Relaxed structures: amorphous Al43B23Na22Si12 oxide

A learned potential made each cell by melting and quenching, and DFT then relaxed it at 0 K.

A cell of the glass, with its volume free (Al19B10Na9O58Si5), relaxed in r2SCAN+rVV10:
101
Lattice="10.8323 0 0 0 10.8323 0 0 0 10.8323" pbc="T T T"
O 3.224 1.801 0.075
B 1.887 1.605 0.269
O 1.051 2.756 0.258
O 1.284 0.407 0.403
O 7.136 8.696 0.38
Si 6.076 4.505 0.469
O 2.083 8.397 0.481
Al 10.159 5.388 0.636
O 10.227 9.362 0.605
O 7.553 3.804 0.662
Al 2.531 6.585 0.801
Al 5.719 7.465 0.761
O 8.123 0.161 1.206
O 9.019 6.549 1.171
Al 8.639 9.271 1.226
Al 1.016 9.66 1.167
O 5.742 0.144 1.453
O 2.412 4.949 1.537
O 4.111 6.918 1.558
Si 1.354 3.7 1.661
B 6.978 0.54 1.864
O 10.698 4.329 1.919
O 5.454 4.413 1.967
Na 3.999 1.69 2.433
O 6.409 6.931 2.394
Na 10.606 1.197 2.495
Al 8.149 6.858 2.639
O 1.779 2.559 2.69
Al 4.951 5.92 2.76
O 8.584 8.556 2.853
O 1.138 10.089 2.857
O 7.068 1.349 2.989
Na 7.271 3.679 3.231
O 8.897 0.098 3.923
B 8.06 1.153 3.956
O 8.348 5.836 4.059
Al 1.687 10.759 4.327
O 3.313 0.541 4.374
O 4.669 5.758 4.423
Al 9.056 9.265 4.394
Na 1.039 3.209 4.607
O 8.194 2.192 4.803
O 10.552 8.405 4.827
O 0.566 1.069 5.125
O 10.552 4.952 5.359
B 3.966 0.843 5.526
Si 9.039 5.458 5.475
B 0.859 8.433 5.477
O 4.932 1.789 5.588
O 7.956 8.53 5.57
O 1.632 9.554 5.718
O 2.342 4.501 5.792
Na 6.454 6.268 5.792
Al 3.906 5.197 5.859
O 1.472 7.26 6.021
O 8.072 4.41 6.217
Al 1.047 5.48 6.316
Al 8.353 2.73 6.429
O 9.555 10.533 6.505
Si 10.692 0.909 6.575
O 9.044 6.666 6.586
B 8.621 7.952 6.601
O 3.606 0.169 6.714
O 5.117 4.411 6.832
O 3.614 6.674 6.904
O 9.944 2.282 7.033
Al 5.353 2.727 6.998
B 2.553 7.452 7.002
O 7.02 2.156 7.475
Al 2.219 10.17 7.489
O 5.587 9.684 7.553
B 5.993 8.504 7.713
B 8.983 10.021 7.663
O 0.879 0.449 7.756
O 8.898 8.651 7.775
O 6.396 7.327 7.868
O 0.922 5.655 8.039
O 2.313 8.386 7.971
Al 4.591 0.225 8.333
O 4.382 2.022 8.307
Na 4.984 5.715 8.728
O 8.567 10.805 8.662
Na 0.13 3.229 8.9
Al 7.43 1.259 8.963
O 3.199 10.257 9.08
O 2.576 4.118 9.267
Si 1.831 5.544 9.357
O 6.005 0.374 9.536
Na 8.154 7.004 9.622
Al 3.797 2.934 9.713
O 3.032 6.634 9.788
Al 3.115 8.589 9.812
O 8.463 2.3 9.888
Na 10.079 0.49 10.231
O 5.263 3.711 10.175
O 9.421 4.441 10.155
B 8.479 3.518 10.491
O 4.796 8.677 10.495
O 0.849 5.927 10.641
O 6.209 6.017 10.684
Al 5.945 10.008 10.83

A cell of the glass, with its volume free (Al18B10Na10O57Si5), relaxed in r2SCAN+rVV10:
100
Lattice="10.7181 0 0 0 10.7181 0 0 0 10.7181" pbc="T T T"
O 0.003 9.001 0.166
Na 1.216 5.702 0.277
Si 1.565 9.421 0.277
O 6.967 10.496 0.453
O 3.472 5.315 0.718
O 9.576 6.3 0.705
O 5.177 8.931 0.762
O 7.988 3.605 1.015
B 6.415 9.388 1.037
Na 5.228 1.362 1.374
Al 8.116 5.404 1.43
O 4.107 3.088 1.733
O 2.136 8.939 1.684
O 9.044 1.107 1.932
Na 4.034 7.203 1.889
O 7.166 8.991 2.142
Al 3.32 4.502 2.294
Al 9.011 2.939 2.398
O 0.081 2.534 2.624
O 1.549 4.431 2.564
O 6.958 6.067 2.636
Al 7.859 10.677 2.566
O 8.982 4.663 2.914
O 6.504 0.833 3.265
B 0.806 3.567 3.284
Al 7.113 7.643 3.323
Al 1.686 9.146 3.305
Al 10.193 0.897 3.489
O 1.127 0.083 3.571
O 4.034 5.423 3.59
O 9.103 10.11 3.742
O 8.672 2.301 4.123
Na 0.134 5.896 4.115
O 0.507 8.117 4.068
Al 7.785 5.202 4.195
O 8.587 7.302 4.202
O 6.464 3.769 4.31
O 3.038 8.792 4.349
Al 6.911 2.076 4.46
O 6.015 8.283 4.538
Na 4.778 10.264 4.455
O 0.565 3.712 4.616
Al 9.631 8.631 4.572
Al 5.118 4.871 4.789
O 6.442 6.068 5.207
Al 1.347 0.42 5.322
O 10.533 1.247 5.327
Al 9.876 2.959 5.381
O 8.913 4.69 5.522
B 6.124 7.374 5.568
Al 2.178 8.066 5.669
O 2.801 1.109 5.875
O 6.715 1.416 6.064
O 1.43 6.546 6.147
O 1.117 9.572 6.152
O 4.468 4.635 6.349
O 9.552 8.966 6.35
O 5.17 10.403 6.671
B 6.248 0.471 6.948
O 5.979 7.686 6.879
B 0.063 9.063 6.942
Na 9.002 0.641 6.992
O 9.386 2.908 7.105
B 3.189 1.332 7.156
Si 8.985 4.499 7.19
O 3.179 8.276 7.181
O 2.069 4.159 7.371
Si 1.221 5.55 7.434
Al 4.819 8.878 7.444
O 4.056 2.354 7.457
Si 3.694 3.97 7.578
O 10.34 5.32 7.618
Na 8.347 7.349 7.637
O 7.724 5.007 7.973
O 6.947 0.311 8.122
Na 6.382 3.12 8.098
O 2.662 0.592 8.216
O 0.391 8.629 8.165
Al 2.021 7.98 8.512
O 1.717 6.308 8.776
O 4.335 4.48 8.956
Na 5.913 6.105 8.985
O 5.093 8.844 9.145
O 9.284 10.358 9.525
Al 7.699 0.387 9.665
Si 2.919 0.956 9.806
O 8.816 8.05 9.813
O 8.03 2.057 9.985
O 2.558 8.69 9.969
B 9.674 9.128 9.998
O 3.04 2.488 10.095
B 4.681 9.489 10.23
O 4.221 0.074 10.337
O 5.964 3.145 10.486
B 8.647 6.9 10.608
O 1.642 0.311 10.652
Na 10.36 1.46 10.708
B 7.267 2.95 10.701
Al 4.175 3.782 10.703
O 7.408 6.336 10.702

A cell of the glass, with its volume free (Al19B10Na9O58Si5), relaxed in r2SCAN+rVV10:
101
Lattice="10.8838 0 0 0 10.8838 0 0 0 10.8838" pbc="T T T"
O 1.793 2.899 0.066
Na 9.667 6.229 0.056
O 4.083 1.531 0.249
O 7.935 10.803 0.193
O 10.197 3.995 0.357
O 4.045 4.533 0.44
Al 8.727 9.158 0.377
Al 9.338 2.493 0.451
B 3.729 0.288 0.591
Al 3.603 6.154 1.002
O 7.706 2.54 1.084
Na 6.278 4.46 1.099
O 8.523 7.695 1.314
O 10.349 1.362 1.385
Al 7.439 0.897 1.568
O 3.988 10.544 1.768
O 5.058 6.624 1.876
O 9.968 9.625 1.877
O 2.399 6.14 2.209
Si 10.086 0.243 2.514
Na 2.69 3.688 2.494
O 6.235 0.058 2.553
B 5.019 10.232 2.602
Al 9.379 8.121 2.755
O 8.541 0.572 3.013
B 5.082 6.139 3.15
O 5.618 4.829 3.275
O 10.476 6.91 3.271
Al 1.188 6.266 3.375
O 4.969 9.298 3.532
O 0.414 0.225 3.584
O 4.392 2.888 3.937
O 1.044 4.478 3.998
O 8.284 8.897 3.975
O 2.248 9.032 3.982
B 5.465 3.711 4.066
Al 7.221 10.568 4.171
O 4.645 6.754 4.277
Al 3.828 8.321 4.423
O 2.771 0.764 4.542
Si 1.67 10.458 4.471
Na 9.659 5.084 4.644
O 6.481 3.366 4.929
O 1.909 6.356 5.018
Al 4.285 1.491 5.06
B 1.671 5.003 5.147
O 5.685 0.454 5.172
Na 1.11 2.382 5.221
B 7.947 8.43 5.283
O 8.066 0.355 5.598
O 6.842 9.097 5.726
O 8.654 7.501 5.918
O 1.009 10.286 5.932
O 3.791 8.5 6.196
O 1.885 4.25 6.26
Si 6.744 3.744 6.506
O 7.543 5.128 6.492
Na 5.36 6.5 6.548
Al 8.811 1.545 6.561
O 10.225 2.556 6.602
Na 1.412 7.886 6.552
Al 6.542 10.637 6.609
O 4.056 2.072 6.699
O 10.353 5.566 6.79
Al 8.797 6.192 7.08
O 7.472 2.49 7.187
O 5.29 4.065 7.216
B 4.043 9.104 7.352
Al 0.916 5.01 7.523
Al 0.345 10.629 7.461
B 4.347 3.084 7.565
O 5.079 9.986 7.609
O 9.599 0.395 7.714
O 1.812 6.321 8.184
O 0.338 9.055 8.185
Al 10.685 2.208 8.289
O 6.426 7.648 8.251
Na 3.328 0.788 8.434
O 1.11 1.023 8.388
O 7.227 10.699 8.355
O 3.226 8.882 8.48
O 3.805 3.064 8.808
O 0.485 3.806 8.846
O 8.535 6.526 8.798
B 7.579 7.466 8.978
Al 6.286 9.317 8.99
Al 8.708 0.233 9.315
B 10.777 8.91 9.441
O 9.491 1.857 9.678
Al 1.64 6.877 9.768
O 7.74 8.532 9.858
O 9.92 9.86 10.006
Si 3.64 8.98 10.074
O 0.297 7.899 10.241
O 5.174 9.274 10.322
Al 3.519 3.1 10.505
Si 0.748 4.042 10.489
O 3.124 7.514 10.647
O 2.9 10.37 10.603
Na 0.926 0.643 10.681
O 1.329 5.494 10.737

A cell of the glass, with its volume free (Al18B10Na10O57Si5), relaxed in r2SCAN+rVV10:
100
Lattice="10.7465 0 0 0 10.7465 0 0 0 10.7465" pbc="T T T"
O 8.925 5.69 0.042
O 10.115 2.835 0.205
B 4.197 5.588 0.422
O 4.411 4.188 0.565
O 0.599 5.143 0.636
Na 3.937 8.498 0.599
B 7.104 10.37 0.574
Si 0.773 3.524 0.728
O 4.052 1.437 0.763
O 6.914 7.396 0.86
O 0.377 10.167 0.887
B 5.373 1.139 0.98
O 6.299 2.204 0.987
O 5.794 10.57 1.028
Al 0.718 8.418 1.298
O 8.182 10.543 1.388
O 4.649 6.325 1.508
Na 8.536 2.125 1.791
Al 5.711 3.697 1.75
O 6.881 4.981 1.886
Si 6.212 6.492 1.992
O 2.171 7.895 2.005
Na 2.066 0.875 2.051
Al 9.748 10.295 2.086
O 1.016 3.064 2.244
Na 9.237 5.514 2.396
O 10.176 8.656 2.637
O 10.004 0.726 3.301
O 2.756 5.077 3.282
Al 2.109 6.671 3.261
O 5.209 3.395 3.376
O 5.303 1.05 3.501
O 6.123 6.958 3.522
O 3.192 2.144 3.634
B 4.543 2.186 3.56
Al 2.095 3.518 3.573
O 0.369 6.521 3.617
Si 10.155 7.738 4.047
O 4.256 9.134 4.149
O 8.681 7.147 4.23
Na 4.636 5.474 4.485
Al 5.345 10.394 4.465
O 2.774 7.391 4.742
O 6.976 9.46 4.708
Al 7.116 7.642 4.773
Al 9.846 1.317 4.917
O 9.655 3.086 4.948
B 3.184 8.691 4.859
O 1.238 3.448 5.085
B 10.723 3.893 5.324
O 10.56 8.659 5.311
O 8.293 0.897 5.644
O 2.555 9.588 5.705
Na 7.537 3.128 5.868
Si 7.266 10.493 6.04
O 5.707 0.244 6.13
O 0.324 0.677 6.121
O 10.55 5.035 6.071
Al 0.895 9.714 6.154
Na 1.863 6.048 6.409
O 6.773 7.096 6.425
O 3.949 3.336 6.651
O 5.986 4.52 6.662
B 4.669 4.494 6.943
O 3.979 5.592 7.324
O 7.681 9.605 7.301
O 2.733 1.505 7.479
Al 1.015 1.628 7.485
Na 4.037 10.225 7.575
B 3.675 2.471 7.669
O 8.317 4.441 7.727
Al 10.01 4.625 7.669
Al 7.026 5.62 7.682
Na 9.685 8.062 7.891
Al 6.726 8.249 7.857
O 0.833 9.264 7.882
O 10.673 2.988 7.955
O 2.512 7.59 8.041
O 5.111 8.217 8.458
Al 4.024 6.832 8.562
B 1.877 8.609 8.591
O 7.847 7.199 8.686
O 10.694 5.785 8.778
O 4.348 2.597 8.873
O 0.607 0.937 9.091
O 8.515 1.292 9.203
Na 6.752 3.06 9.174
O 6.266 5.412 9.331
Al 10.054 2.089 9.387
O 9.486 9.825 9.46
B 8.446 10.673 9.463
O 2.068 9.217 9.812
Al 0.455 10.078 9.762
O 7.21 10.218 9.963
O 3.616 6.189 10.142
Al 7.44 6.414 10.213
Al 3.628 2.789 10.45
Si 10.438 6.055 10.354
O 1.946 3.046 10.484
O 0.033 7.593 10.695

A cell of the glass, with its volume free (Al18B10Na10O57Si5), relaxed in r2SCAN+rVV10:
100
Lattice="10.7773 0 0 0 10.7773 0 0 0 10.7773" pbc="T T T"
O 4.649 5.158 0.081
O 7.823 10.612 0.077
Si 7.512 1.399 0.228
Al 0.513 9.816 0.239
O 2.249 5.035 0.388
O 6.4 7.411 0.433
B 3.533 4.585 0.553
O 2.07 9.267 0.643
O 7.882 5.246 0.996
Na 10.225 2.101 1.206
O 10.183 4.429 1.189
O 3.791 3.43 1.284
B 9.149 5.234 1.533
O 4.629 10.158 1.466
O 10.235 10.504 1.464
O 7.864 1.928 1.734
Na 6.037 3.703 1.657
Al 1.066 4.655 1.682
O 8.137 8.623 1.716
Al 7.494 6.853 1.876
Al 3.226 9.24 1.887
B 2.905 2.674 2.024
O 1.576 2.969 2.016
O 9.263 6.3 2.426
Si 9.28 9.606 2.405
O 1.127 6.177 2.583
O 3.522 1.647 2.673
O 3.623 7.728 2.65
O 10.442 8.704 3.176
Na 5.699 8.847 3.237
O 2.348 10.156 3.294
Al 8.235 1.461 3.358
O 6.602 6.7 3.375
O 8.625 10.547 3.537
Al 2.538 6.755 3.555
Al 10.532 6.919 3.558
Si 3.313 0.605 3.892
O 9.456 2.602 3.873
O 5.328 4.126 4.016
Al 1.026 9.333 4.2
O 6.866 1.558 4.409
O 0.712 4.248 4.371
O 4.658 10.671 4.448
O 2.798 5.352 4.57
Al 6.218 5.543 4.591
O 1.503 7.72 4.589
Al 6.222 3.052 5.034
Si 10.365 3.238 5.019
O 2.608 1.412 5.071
O 9.741 6.818 5.053
B 1.675 4.877 5.177
O 7.461 4.272 5.257
Al 5.795 0.646 5.544
Na 3.578 3.481 5.732
O 0.67 10.172 5.654
O 0.215 2.16 5.992
O 9.66 4.302 6.122
Na 9.123 10.449 6.12
Al 1.368 0.905 6.187
O 5.331 2.186 6.29
O 5.7 5.947 6.26
B 8.215 4.292 6.48
O 1.568 4.834 6.543
O 6.75 10.352 6.469
Al 9.054 6.999 6.578
O 8.023 8.394 6.583
Na 1.093 8.157 6.914
B 6.882 9.049 6.865
O 7.92 5.674 7.098
O 7.947 3.265 7.415
Al 0.054 4.916 7.435
B 6.485 5.871 7.352
O 5.826 8.432 7.515
O 10.329 6.569 7.748
O 2.151 0.907 7.754
O 9.706 1.011 7.983
O 3.568 9.798 8.052
O 9.976 9.502 8.372
B 3.071 0.253 8.511
Al 9.189 2.609 8.495
Na 6.018 2.711 8.543
O 10.505 3.767 8.694
O 6.198 5.78 8.673
Si 4.774 8.874 8.662
B 10.257 0.054 8.75
Na 1.487 2.343 9.392
O 4.159 7.569 9.381
B 9.639 8.594 9.409
Na 8.552 5.751 9.517
O 8.358 8.169 9.553
O 3.519 0.784 9.689
O 0.29 0.329 9.824
O 5.665 9.7 9.776
O 8.363 2.338 10.006
Al 5.381 6.486 10.064
O 10.61 8.329 10.331
Na 1.999 7.216 10.448
O 5.918 1.643 10.722
Al 7.251 8.959 10.709
Al 4.844 0.245 10.756
